Relaxed structures from a DFT study of these cases:
- W on In's site with added H near the interface of amorphous Al2O3 on bixbyite In2O3(001)
- W on In's site near the interface of amorphous Al2O3 on bixbyite In2O3(001)

They can include metastable forms and reference structures, such as a clean host or a free molecule. Learned potentials proposed many of the starting structures, and made any amorphous part.

A periodic cell (Al44HIn47O138W, charge +3, net moment 1 μB), relaxed in r2SCAN:
231
Lattice="10.1571 0 0 0 10.1571 0 0 0 26.5713" pbc="T T T"
O 6.513 4.069 0.106
O 1.981 4.543 0.304
O 3.892 9.496 0.338
In 2.692 7.798 0.958
In 7.887 2.72 1.112
In 0.09 4.986 1.091
In 7.613 7.777 1.148
In 0.224 9.857 1.068
In 5.304 0.589 1.243
In 2.717 2.797 1.246
In 5.359 5.45 1.259
O 9.32 1.261 2.093
O 1.208 6.459 2.143
O 6.318 9.115 2.141
O 4.22 4.045 2.233
O 4.016 6.807 2.337
O 1.727 9.185 2.414
O 3.677 1.346 2.547
O 8.75 4.149 2.486
O 6.804 6.354 2.529
O 9.083 8.678 2.474
O 6.519 1.759 2.623
O 1.384 3.643 2.695
In 7.831 0.136 3.316
In 2.667 5.257 3.3
In 0.485 7.774 3.643
In 9.984 2.68 3.67
In 5.527 7.767 3.659
In 4.927 2.682 3.755
In 2.674 0.159 3.981
In 7.795 5.229 4.053
O 1.35 1.699 4.831
O 6.447 3.68 4.841
O 9.117 6.812 4.814
O 4.015 8.726 4.762
O 8.749 1.266 4.878
O 3.66 4.145 4.91
O 1.739 6.351 4.883
O 6.803 9.196 4.867
O 6.326 6.44 5.245
O 1.26 9.107 5.215
O 4.107 1.337 5.284
O 9.207 4.028 5.266
In 0.157 0.49 6.202
In 2.685 2.702 6.196
In 7.782 2.688 6.211
In 5.224 4.895 6.219
In 0.166 5.58 6.194
In 2.683 7.771 6.191
In 7.763 7.774 6.193
In 5.237 9.957 6.186
O 6.347 1.339 7.186
O 1.256 4.038 7.209
O 4.112 6.428 7.205
O 9.194 9.117 7.191
O 3.66 9.187 7.547
O 1.712 1.277 7.582
O 6.798 4.104 7.583
O 8.737 6.354 7.58
O 1.35 6.809 7.646
O 9.104 1.73 7.666
O 4.018 3.652 7.675
O 6.433 8.723 7.652
In 7.764 0.149 8.381
In 2.678 5.227 8.387
In 0.493 2.693 8.736
In 5.561 2.669 8.727
In 4.881 7.772 8.722
In 9.965 7.774 8.724
In 2.681 0.145 9.062
In 7.777 5.223 9.08
O 6.785 1.243 9.946
O 4.016 1.704 9.919
O 6.411 6.79 9.93
O 1.334 8.736 9.894
O 9.123 3.646 9.956
O 1.716 4.119 9.98
O 3.626 6.349 9.95
O 8.733 9.202 9.961
O 6.367 4.031 10.321
O 4.099 9.117 10.314
O 1.239 1.345 10.35
O 9.203 6.418 10.361
In 7.749 2.668 11.248
In 5.199 5.538 11.198
In 5.199 0.49 11.271
In 2.654 2.65 11.289
In 0.161 4.873 11.27
In 2.705 7.793 11.251
In 7.77 7.772 11.254
In 0.133 9.973 11.269
O 4.104 3.993 12.153
O 6.305 9.07 12.22
O 1.268 6.398 12.344
O 9.167 1.362 12.36
O 6.411 1.766 12.64
O 4.116 6.805 12.644
O 1.294 3.641 12.739
O 9.108 8.733 12.695
O 1.708 9.156 12.655
O 3.59 1.272 12.817
O 8.57 4.162 12.793
O 7.026 6.276 12.792
In 7.684 0.114 13.387
In 2.756 5.232 13.368
In 0.465 7.739 13.737
In 4.867 2.686 13.788
In 10 2.644 13.883
In 5.501 7.787 13.858
W 7.832 5.258 14.232
In 2.573 0.045 14.262
O 3.914 4.254 14.802
O 8.798 6.842 14.923
O 6.954 8.96 14.859
O 6.872 3.613 15.046
O 4.17 9.017 14.975
O 1.031 1.319 15.071
O 8.671 1.082 15.204
O 5.754 1.303 15.21
O 9.358 4.282 15.201
O 6.237 5.985 15.152
O 2.218 6.27 15.214
O 1.063 8.792 15.464
Al 7.25 1.957 15.77
Al 7.876 8.104 15.996
Al 4.78 0.115 16.078
Al 10.126 0.118 16.097
H 9.694 6.543 16.072
O 3.313 1.079 16.244
O 1.619 3.749 16.28
Al 6.056 4.655 16.324
Al 3.063 4.873 16.262
Al 0.088 4.53 16.691
Al 1.72 7.27 16.651
Al 1.92 2.004 16.751
O 0.093 6.324 16.89
O 9.091 8.995 16.934
O 4.624 4.062 17.132
O 6.96 7.499 17.325
O 7.493 4.825 17.412
O 0.615 1.012 17.542
O 7.25 2.07 17.512
O 5.609 9.862 17.542
O 2.75 6.031 17.633
O 1.359 8.375 18.052
O 9.771 3.839 18.272
O 2.408 2.781 18.437
Al 7.558 6.273 18.441
Al 7.984 3.372 18.504
Al 9.779 8.312 18.497
Al 4.139 3.19 18.598
Al 5.814 8.279 18.604
Al 6.463 0.819 18.704
O 4.082 7.964 18.878
Al 0.763 0.765 19.327
O 4.959 1.774 19.336
Al 1.095 3.602 19.391
Al 3.256 6.168 19.426
O 6.206 6.633 19.437
O 8.92 6.976 19.39
Al 2.571 8.702 19.35
O 6.806 9.426 19.59
O 2.44 0.26 19.731
O 6.899 3.97 19.721
O 4.239 4.555 19.678
O 9.701 9.643 19.662
O 7.688 1.53 19.94
O 0.299 2.236 20.212
O 1.815 4.959 20.188
O 2.105 7.354 20.341
Al 5.937 5.381 20.657
Al 8.178 9.909 20.714
Al 3.961 1.01 20.794
Al 6.523 2.622 20.94
O 4.3 6.288 21.214
Al 8.585 6.825 21.288
O 3.125 2.489 21.501
Al 3.748 4.235 21.466
O 5.591 1.249 21.715
Al 9.333 2.323 21.67
O 7.331 5.717 21.738
Al 1.669 6.19 21.687
O 5.483 3.971 21.806
O 7.899 8.412 21.793
O 3.749 9.527 21.757
O 9.144 0.592 22.037
O 10.059 6.148 22.018
O 7.804 3.005 22.09
Al 4.003 7.743 22.215
O 0.197 3.445 22.555
O 2.511 4.698 22.643
O 1.489 1.001 22.914
Al 1.87 2.886 22.853
O 2.417 7.381 22.883
Al 6.966 4.255 23.129
Al 2.933 0.022 23.199
Al 0.011 0.099 23.417
Al 9.966 5.001 23.447
Al 6.956 8.318 23.369
Al 5.749 1.207 23.484
O 5.233 7.776 23.493
O 0.118 8.594 23.95
O 6.924 10.051 23.979
O 4.114 0.961 24.094
O 6.185 2.76 24.151
O 8.444 4.689 24.193
O 6.139 5.432 24.163
O 7.97 7.39 24.438
O 1.714 3.175 24.623
O 0.894 5.893 24.57
Al 1.771 7.739 24.568
O 2.5 9.392 24.657
O 9.512 1.096 24.781
Al 4.848 6.388 24.907
Al 2.357 4.909 25.208
O 4.134 4.614 25.307
Al 7.493 5.814 25.294
Al 7.945 0.389 25.384
Al 9.457 7.806 25.407
O 3.153 6.838 25.465
Al 0.499 2.284 25.589
Al 5.292 3.292 25.582
Al 3.246 0.506 25.754
O 6.039 6.763 26.297
O 0.895 8.099 26.322
O 8.624 9.182 26.313
O 4.24 2.031 26.427
O 1.611 1.195 26.538
O 6.948 1.216 26.507
O 9.612 3.26 26.56
O 8.809 6.37 26.552

A periodic cell (Al44HIn47O138W, charge +1, net moment 1 μB), relaxed in r2SCAN:
231
Lattice="10.1571 0 0 0 10.1571 0 0 0 26.5713" pbc="T T T"
O 6.484 4.028 0.128
O 1.962 4.521 0.275
O 3.878 9.478 0.345
In 2.679 7.773 0.949
In 7.874 2.694 1.118
In 0.082 4.964 1.083
In 7.601 7.758 1.141
In 0.213 9.836 1.064
In 5.291 0.573 1.248
In 2.705 2.787 1.236
In 5.348 5.433 1.259
O 9.314 1.241 2.1
O 1.198 6.438 2.143
O 6.309 9.097 2.14
O 4.202 4.033 2.236
O 4.006 6.792 2.335
O 1.718 9.169 2.415
O 3.663 1.336 2.55
O 8.739 4.131 2.487
O 6.795 6.337 2.529
O 9.074 8.658 2.472
O 6.505 1.739 2.631
O 1.371 3.63 2.686
In 7.826 0.118 3.326
In 2.656 5.242 3.312
In 9.977 2.667 3.681
In 0.48 7.76 3.65
In 5.521 7.753 3.668
In 4.915 2.671 3.766
In 2.664 0.148 3.991
In 7.79 5.216 4.061
O 1.346 1.695 4.84
O 6.442 3.667 4.843
O 9.111 6.8 4.812
O 4.007 8.715 4.763
O 8.744 1.258 4.884
O 3.653 4.132 4.916
O 1.732 6.346 4.886
O 6.796 9.181 4.865
O 6.321 6.427 5.245
O 1.253 9.101 5.218
O 4.098 1.325 5.288
O 9.205 4.02 5.268
In 0.156 0.488 6.227
In 2.68 2.696 6.224
In 7.778 2.681 6.234
In 5.221 4.884 6.241
In 0.162 5.572 6.219
In 2.678 7.764 6.213
In 7.76 7.764 6.209
In 5.232 9.95 6.206
O 6.342 1.339 7.192
O 1.258 4.033 7.225
O 4.104 6.422 7.205
O 9.19 9.109 7.19
O 1.713 1.272 7.594
O 6.799 4.101 7.584
O 8.735 6.343 7.572
O 6.423 8.723 7.641
O 3.654 9.186 7.553
O 9.109 1.726 7.675
O 4.021 3.645 7.682
O 1.347 6.802 7.653
In 7.761 0.14 8.405
In 2.682 5.224 8.434
In 4.881 7.765 8.745
In 0.496 2.69 8.783
In 5.559 2.67 8.77
In 9.966 7.771 8.753
In 2.683 0.15 9.096
In 7.777 5.217 9.102
O 6.773 1.229 9.948
O 4.011 1.709 9.947
O 6.426 6.795 9.89
O 1.344 8.743 9.891
O 9.122 3.645 9.973
O 1.712 4.113 9.999
O 3.656 6.355 9.962
O 8.74 9.193 9.959
O 6.369 4.027 10.325
O 9.206 6.409 10.338
O 4.109 9.128 10.317
O 1.248 1.34 10.371
In 5.183 0.49 11.335
In 7.751 2.632 11.271
In 2.655 2.654 11.35
In 0.148 4.886 11.325
In 5.242 5.565 11.264
In 2.72 7.81 11.286
In 7.768 7.767 11.277
In 0.144 9.957 11.32
O 4.117 4.005 12.171
O 6.301 9.063 12.248
O 1.343 6.426 12.27
O 9.178 1.336 12.371
O 6.4 1.738 12.645
O 6.912 6.26 12.658
O 4.11 6.846 12.677
O 9.112 8.723 12.693
O 1.699 9.149 12.677
O 1.278 3.656 12.758
O 8.521 3.974 12.826
O 3.598 1.301 12.866
H 9.301 6.024 13.055
In 7.693 0.103 13.427
In 2.745 5.262 13.362
In 4.924 2.739 13.845
In 0.427 7.648 13.797
In 9.971 2.667 13.943
In 5.51 7.775 13.933
W 8.034 5.406 14.045
In 2.547 0.044 14.295
O 3.9 4.343 14.805
O 8.778 6.957 14.943
O 6.954 8.992 14.909
O 6.8 3.605 15.017
O 4.154 9.025 15.022
O 1.042 1.383 15.09
O 6.36 6.125 15.144
O 8.67 1.141 15.203
O 5.761 1.289 15.234
O 9.357 4.302 15.243
O 2.063 6.306 15.191
O 1.053 8.872 15.441
Al 7.236 2.016 15.777
Al 7.907 8.102 16.025
Al 4.764 0.141 16.107
Al 10.119 0.152 16.114
Al 6.105 4.746 16.212
O 3.313 1.145 16.252
O 1.59 3.862 16.345
Al 3.056 4.925 16.271
Al 1.903 2.085 16.733
Al 0.056 4.793 16.709
Al 1.655 7.321 16.651
O 9.092 9.056 16.95
O 4.684 4.125 17.093
O 0.097 6.519 17.169
O 7.491 4.876 17.393
O 6.968 7.569 17.378
O 0.617 1.074 17.538
O 7.296 2.075 17.539
O 2.836 6.127 17.596
O 5.571 9.897 17.591
O 1.451 8.51 18.015
O 9.78 3.92 18.275
O 2.465 2.812 18.423
Al 8.008 3.462 18.428
Al 7.559 6.306 18.434
Al 9.862 8.129 18.384
Al 4.198 3.226 18.538
Al 5.824 8.3 18.623
Al 6.509 0.823 18.715
O 4.113 7.986 18.972
Al 0.744 0.706 19.283
Al 1.104 3.592 19.342
O 5.013 1.829 19.363
Al 3.316 6.213 19.39
O 8.893 6.945 19.445
Al 2.582 8.724 19.359
O 6.204 6.619 19.451
O 4.284 4.582 19.643
O 6.807 9.421 19.612
O 9.734 9.533 19.616
O 6.936 3.936 19.718
O 2.453 0.282 19.751
O 7.723 1.469 20.012
O 0.304 2.206 20.16
O 1.877 4.901 20.219
O 2.072 7.332 20.29
Al 5.934 5.333 20.624
Al 8.231 9.841 20.67
Al 3.937 1.026 20.769
Al 6.495 2.583 20.912
O 4.267 6.267 21.22
Al 8.566 6.786 21.267
Al 3.693 4.252 21.416
O 3.099 2.49 21.495
Al 9.274 2.282 21.569
Al 1.66 6.176 21.644
O 5.545 1.233 21.721
O 5.446 3.95 21.783
O 7.308 5.682 21.753
O 7.901 8.377 21.8
O 3.739 9.505 21.761
O 9.174 0.55 22.01
O 10.052 6.118 22.003
O 7.764 2.957 22.099
Al 3.992 7.728 22.204
O 0.156 3.399 22.502
O 2.487 4.686 22.671
Al 1.834 2.868 22.817
O 1.495 0.984 22.936
O 2.397 7.367 22.859
Al 6.947 4.237 23.097
Al 2.937 0.006 23.197
Al 6.949 8.298 23.349
Al 0.008 0.088 23.4
Al 9.963 4.96 23.411
Al 5.739 1.194 23.472
O 5.225 7.745 23.491
O 0.112 8.584 23.954
O 6.91 10.029 23.976
O 4.115 0.932 24.113
O 6.172 2.737 24.161
O 8.439 4.671 24.177
O 6.129 5.395 24.174
O 7.956 7.378 24.44
Al 1.76 7.717 24.542
O 1.663 3.165 24.598
O 0.861 5.885 24.564
O 2.503 9.363 24.654
O 9.497 1.068 24.778
Al 4.837 6.364 24.895
Al 2.332 4.883 25.165
O 4.113 4.592 25.305
Al 7.496 5.798 25.269
Al 7.932 0.361 25.376
O 3.139 6.818 25.448
Al 9.455 7.78 25.397
Al 0.476 2.262 25.574
Al 5.276 3.276 25.576
Al 3.238 0.481 25.748
O 6.027 6.739 26.295
O 0.885 8.083 26.326
O 8.617 9.156 26.31
O 4.228 2.013 26.432
O 1.6 1.179 26.527
O 6.947 1.177 26.52
O 8.798 6.345 26.548
O 9.595 3.229 26.564

A periodic cell (Al44HIn47O138W, charge +2, net moment 2 μB), relaxed in r2SCAN:
231
Lattice="10.1571 0 0 0 10.1571 0 0 0 26.5713" pbc="T T T"
O 6.505 4.061 0.112
O 1.973 4.535 0.292
O 3.888 9.492 0.341
In 2.688 7.791 0.958
In 7.882 2.714 1.115
In 0.088 4.981 1.09
In 7.61 7.772 1.148
In 0.22 9.851 1.069
In 5.3 0.586 1.246
In 2.713 2.796 1.245
In 5.355 5.448 1.26
O 9.318 1.257 2.092
O 1.206 6.454 2.142
O 6.315 9.111 2.14
O 4.215 4.043 2.233
O 4.014 6.804 2.337
O 1.726 9.181 2.413
O 3.672 1.345 2.548
O 8.747 4.145 2.486
O 6.802 6.35 2.529
O 9.081 8.674 2.473
O 6.515 1.754 2.624
O 1.379 3.642 2.691
In 7.829 0.132 3.32
In 2.665 5.254 3.307
In 0.484 7.769 3.647
In 9.983 2.677 3.676
In 5.527 7.764 3.665
In 4.925 2.68 3.76
In 2.673 0.156 3.986
In 7.795 5.226 4.057
O 1.351 1.698 4.831
O 6.448 3.676 4.838
O 9.116 6.808 4.81
O 4.012 8.723 4.761
O 8.75 1.265 4.875
O 3.66 4.14 4.91
O 1.737 6.351 4.882
O 6.802 9.191 4.863
O 6.325 6.436 5.243
O 1.259 9.105 5.213
O 4.107 1.332 5.282
O 9.209 4.026 5.265
In 0.158 0.487 6.21
In 2.688 2.699 6.207
In 7.783 2.686 6.219
In 5.226 4.892 6.229
In 0.167 5.577 6.205
In 2.681 7.769 6.201
In 7.763 7.771 6.2
In 5.236 9.955 6.196
O 6.347 1.342 7.184
O 1.264 4.036 7.209
O 4.109 6.427 7.201
O 9.194 9.111 7.186
O 3.656 9.187 7.546
O 1.719 1.271 7.581
O 6.801 4.105 7.575
O 8.738 6.349 7.571
O 1.349 6.805 7.648
O 6.426 8.726 7.642
O 9.112 1.722 7.657
O 4.024 3.649 7.675
In 7.765 0.146 8.387
In 2.685 5.226 8.407
In 0.503 2.687 8.745
In 5.569 2.675 8.745
In 4.877 7.77 8.733
In 9.961 7.767 8.739
In 2.684 0.144 9.078
In 7.78 5.222 9.084
O 6.79 1.242 9.943
O 4.023 1.704 9.921
O 9.128 3.641 9.921
O 6.418 6.796 9.893
O 1.334 8.733 9.892
O 1.72 4.113 9.982
O 3.639 6.35 9.956
O 8.732 9.195 9.952
O 6.379 4.034 10.317
O 4.096 9.121 10.315
O 1.251 1.341 10.354
O 9.201 6.412 10.355
In 7.772 2.663 11.247
In 5.238 5.561 11.24
In 5.201 0.492 11.293
In 2.675 2.653 11.306
In 0.156 4.858 11.285
In 2.699 7.79 11.264
In 7.753 7.771 11.259
In 0.131 9.968 11.278
O 4.129 4.001 12.153
O 6.298 9.075 12.226
O 1.251 6.394 12.346
O 9.175 1.345 12.357
O 6.426 1.774 12.635
O 4.079 6.828 12.649
O 1.339 3.629 12.746
O 8.673 4.126 12.722
O 6.92 6.27 12.707
O 9.094 8.733 12.682
O 1.694 9.155 12.66
O 3.616 1.277 12.829
In 7.676 0.116 13.407
In 2.76 5.238 13.366
In 0.43 7.727 13.747
In 4.903 2.711 13.806
In 10.023 2.633 13.881
In 5.498 7.756 13.889
W 7.854 5.247 14.133
In 2.585 0.033 14.262
O 3.939 4.289 14.801
O 8.807 6.873 14.91
O 6.934 8.986 14.876
O 6.825 3.644 15.015
O 4.178 9.03 14.984
O 1.051 1.304 15.073
O 8.679 1.083 15.205
O 5.794 1.321 15.223
O 6.278 6.154 15.227
O 2.229 6.27 15.219
O 9.301 4.12 15.258
O 1.071 8.786 15.466
Al 7.285 2.019 15.769
H 9.668 6.528 16.038
Al 7.845 8.062 15.974
Al 4.812 0.131 16.071
Al 10.12 0.112 16.088
O 3.346 1.105 16.244
O 1.64 3.75 16.279
Al 6.066 4.751 16.264
Al 3.075 4.888 16.26
Al 1.694 7.262 16.642
Al 1.935 2.002 16.735
Al 0.082 4.502 16.665
O 0.082 6.298 16.856
O 9.082 8.986 16.913
O 4.657 4.112 17.123
O 7.483 4.865 17.414
O 6.978 7.565 17.384
O 0.627 1.01 17.535
O 7.287 2.081 17.527
O 2.736 6.034 17.643
O 5.594 9.886 17.566
O 1.341 8.364 18.055
O 9.784 3.858 18.28
O 2.432 2.788 18.435
Al 7.55 6.302 18.448
Al 7.986 3.437 18.462
Al 9.754 8.322 18.477
Al 4.166 3.212 18.569
Al 5.808 8.3 18.617
Al 6.481 0.831 18.708
O 4.077 7.962 18.892
Al 0.76 0.763 19.314
Al 2.556 8.694 19.341
O 4.981 1.805 19.35
Al 1.109 3.601 19.379
Al 3.266 6.174 19.418
O 8.923 6.98 19.4
O 6.204 6.641 19.461
O 6.788 9.434 19.616
O 2.439 0.255 19.729
O 6.917 3.961 19.728
O 4.256 4.566 19.671
O 9.692 9.646 19.655
O 7.692 1.502 19.988
O 0.309 2.233 20.205
O 1.842 4.938 20.215
O 2.103 7.347 20.343
Al 5.935 5.368 20.651
Al 8.172 9.909 20.717
Al 3.954 1.016 20.783
Al 6.512 2.61 20.933
O 4.288 6.278 21.225
Al 8.579 6.819 21.28
O 3.114 2.489 21.5
Al 3.729 4.242 21.453
Al 9.31 2.316 21.639
O 5.571 1.248 21.724
O 7.327 5.71 21.746
Al 1.669 6.186 21.685
O 5.47 3.966 21.803
O 7.899 8.406 21.799
O 3.744 9.524 21.761
O 9.149 0.587 22.042
O 10.055 6.142 22.015
O 7.788 2.994 22.099
Al 3.995 7.741 22.21
O 0.182 3.434 22.543
O 2.506 4.693 22.664
Al 1.857 2.881 22.843
O 1.49 0.997 22.923
O 2.411 7.377 22.886
Al 6.957 4.253 23.121
Al 2.934 0.02 23.201
Al 0.009 0.099 23.416
Al 9.959 4.991 23.437
Al 6.95 8.313 23.364
Al 5.743 1.206 23.484
O 5.227 7.771 23.493
O 0.114 8.593 23.953
O 6.917 10.047 23.981
O 4.113 0.954 24.105
O 6.178 2.757 24.158
O 8.438 4.686 24.192
O 6.132 5.425 24.167
O 7.963 7.388 24.44
O 1.699 3.168 24.618
O 0.881 5.889 24.569
Al 1.766 7.736 24.566
O 2.498 9.388 24.659
O 9.508 1.088 24.787
Al 4.842 6.385 24.904
Al 2.347 4.898 25.191
O 4.126 4.611 25.309
Al 7.49 5.811 25.289
Al 7.94 0.382 25.384
Al 9.454 7.799 25.405
O 3.147 6.836 25.464
Al 0.491 2.279 25.588
Al 5.285 3.291 25.582
Al 3.242 0.502 25.754
O 6.033 6.758 26.297
O 0.89 8.095 26.324
O 8.62 9.175 26.313
O 4.235 2.029 26.431
O 1.608 1.192 26.538
O 6.947 1.207 26.511
O 9.605 3.254 26.561
O 8.804 6.364 26.552

A periodic cell (Al44HIn47O138W, net moment 2 μB), relaxed in r2SCAN:
231
Lattice="10.1571 0 0 0 10.1571 0 0 0 26.5713" pbc="T T T"
O 6.491 4.037 0.109
O 1.958 4.511 0.264
O 3.881 9.473 0.333
In 2.677 7.772 0.953
In 7.873 2.695 1.116
In 0.085 4.958 1.091
In 7.607 7.756 1.145
In 0.213 9.835 1.066
In 5.29 0.57 1.247
In 2.707 2.786 1.239
In 5.355 5.434 1.264
O 9.312 1.243 2.089
O 1.202 6.44 2.134
O 6.311 9.096 2.132
O 4.206 4.029 2.226
O 4.009 6.791 2.326
O 1.722 9.169 2.404
O 3.663 1.334 2.54
O 8.737 4.132 2.478
O 6.801 6.337 2.523
O 9.078 8.659 2.463
O 6.506 1.741 2.619
O 1.367 3.636 2.675
In 7.827 0.119 3.328
In 2.661 5.244 3.316
In 9.978 2.668 3.683
In 0.482 7.759 3.652
In 5.521 7.755 3.671
In 4.918 2.671 3.767
In 2.666 0.149 3.991
In 7.793 5.217 4.063
O 1.35 1.697 4.83
O 6.445 3.668 4.837
O 9.111 6.801 4.805
O 4.004 8.717 4.756
O 8.746 1.259 4.878
O 3.656 4.132 4.908
O 1.731 6.348 4.881
O 6.795 9.182 4.859
O 6.322 6.428 5.238
O 1.252 9.103 5.21
O 4.101 1.327 5.279
O 9.209 4.02 5.261
In 0.158 0.488 6.228
In 2.682 2.697 6.225
In 7.78 2.683 6.235
In 5.224 4.887 6.242
In 0.163 5.572 6.221
In 2.678 7.768 6.213
In 7.762 7.765 6.21
In 5.232 9.954 6.208
O 6.342 1.342 7.192
O 1.259 4.034 7.224
O 4.107 6.426 7.203
O 9.192 9.11 7.19
O 3.655 9.19 7.55
O 1.714 1.274 7.59
O 6.8 4.104 7.583
O 8.738 6.344 7.57
O 6.426 8.725 7.638
O 9.109 1.729 7.672
O 4.022 3.647 7.679
O 1.351 6.804 7.652
In 7.762 0.143 8.405
In 2.685 5.226 8.433
In 4.884 7.768 8.744
In 0.496 2.692 8.781
In 5.558 2.672 8.771
In 9.97 7.774 8.753
In 2.685 0.153 9.095
In 7.78 5.219 9.101
O 6.428 6.795 9.893
O 1.346 8.747 9.896
O 6.774 1.229 9.954
O 4.011 1.713 9.953
O 9.126 3.65 9.981
O 1.72 4.116 10.003
O 3.656 6.356 9.967
O 8.74 9.2 9.963
O 6.372 4.027 10.331
O 9.208 6.416 10.342
O 4.112 9.129 10.318
O 1.247 1.347 10.372
In 5.186 0.491 11.333
In 7.755 2.632 11.271
In 0.162 4.896 11.316
In 5.241 5.565 11.26
In 2.721 7.814 11.286
In 7.766 7.774 11.273
In 0.143 9.964 11.317
In 2.655 2.655 11.352
O 4.121 4.006 12.182
O 1.344 6.432 12.284
O 6.297 9.063 12.257
O 9.184 1.342 12.384
O 6.405 1.738 12.654
O 6.911 6.27 12.669
O 4.109 6.848 12.684
O 9.107 8.731 12.698
O 1.695 9.153 12.684
O 1.279 3.664 12.768
O 8.507 3.971 12.846
O 3.599 1.305 12.88
H 9.29 6.027 13.051
In 7.693 0.105 13.427
In 2.751 5.264 13.367
In 4.93 2.742 13.844
In 0.42 7.659 13.791
In 9.975 2.671 13.946
In 5.51 7.779 13.934
W 8.032 5.407 14.041
In 2.55 0.045 14.293
O 3.916 4.356 14.817
O 6.95 8.998 14.918
O 6.797 3.6 15.031
O 8.786 6.957 14.95
O 4.149 9.023 15.04
O 1.047 1.385 15.104
O 8.672 1.137 15.218
O 5.758 1.289 15.247
O 6.36 6.133 15.159
O 2.074 6.298 15.21
O 9.359 4.299 15.256
O 1.056 8.868 15.451
Al 7.237 2.013 15.782
Al 7.907 8.099 16.022
Al 4.761 0.142 16.115
Al 10.117 0.152 16.116
Al 6.093 4.746 16.207
O 3.316 1.147 16.279
Al 3.057 4.935 16.274
O 1.597 3.864 16.361
Al 1.657 7.33 16.649
Al 1.901 2.082 16.737
Al 0.062 4.797 16.71
O 9.092 9.053 16.955
O 4.682 4.125 17.105
O 0.103 6.522 17.183
O 7.481 4.88 17.395
O 6.97 7.577 17.384
O 0.612 1.074 17.544
O 7.298 2.071 17.547
O 2.841 6.132 17.607
O 5.569 9.897 17.601
O 1.452 8.513 18.023
O 9.776 3.925 18.279
O 2.46 2.805 18.436
Al 8.004 3.469 18.42
Al 7.556 6.309 18.431
Al 9.863 8.123 18.382
Al 4.192 3.221 18.54
Al 5.823 8.301 18.625
Al 6.511 0.821 18.719
O 4.114 7.989 18.985
Al 0.742 0.702 19.284
Al 1.099 3.59 19.342
O 5.013 1.828 19.369
Al 3.315 6.211 19.394
O 6.199 6.614 19.45
O 8.888 6.943 19.447
Al 2.581 8.723 19.365
O 4.279 4.576 19.647
O 6.806 9.417 19.617
O 9.734 9.527 19.62
O 6.934 3.928 19.719
O 2.45 0.281 19.757
O 7.722 1.46 20.023
O 0.299 2.202 20.16
O 1.87 4.9 20.218
O 2.07 7.329 20.294
Al 5.932 5.325 20.62
Al 8.23 9.835 20.673
Al 3.935 1.023 20.77
Al 6.49 2.576 20.912
O 4.265 6.263 21.221
Al 8.562 6.781 21.266
Al 3.691 4.248 21.417
O 3.098 2.487 21.496
Al 9.266 2.275 21.564
Al 1.656 6.171 21.646
O 5.541 1.228 21.724
O 7.306 5.675 21.747
O 5.444 3.945 21.782
O 7.898 8.371 21.8
O 3.736 9.5 21.759
O 9.172 0.544 22.012
O 10.047 6.113 22.002
O 7.759 2.952 22.099
Al 3.988 7.724 22.204
O 0.149 3.395 22.495
O 2.482 4.683 22.666
Al 1.828 2.864 22.811
O 1.493 0.979 22.927
O 2.393 7.364 22.858
Al 6.943 4.233 23.096
Al 2.934 0.001 23.195
Al 0.008 0.084 23.4
Al 9.957 4.953 23.41
Al 6.947 8.294 23.351
Al 5.738 1.189 23.474
O 5.223 7.746 23.486
O 0.107 8.579 23.946
O 6.91 10.027 23.973
O 4.113 0.927 24.108
O 6.167 2.736 24.155
O 8.433 4.665 24.174
O 6.126 5.397 24.163
O 7.953 7.369 24.434
Al 1.755 7.714 24.544
O 1.659 3.161 24.588
O 0.859 5.877 24.555
O 2.497 9.361 24.649
O 9.497 1.068 24.773
Al 4.833 6.356 24.894
Al 2.33 4.88 25.159
O 4.11 4.584 25.286
Al 7.487 5.789 25.274
Al 7.933 0.36 25.374
O 3.136 6.81 25.438
Al 9.45 7.774 25.394
Al 0.477 2.262 25.574
Al 5.274 3.274 25.574
Al 3.236 0.48 25.746
O 6.022 6.734 26.285
O 0.884 8.073 26.312
O 8.615 9.154 26.301
O 4.227 2.011 26.424
O 1.602 1.177 26.517
O 6.942 1.183 26.506
O 8.795 6.343 26.542
O 9.592 3.231 26.554
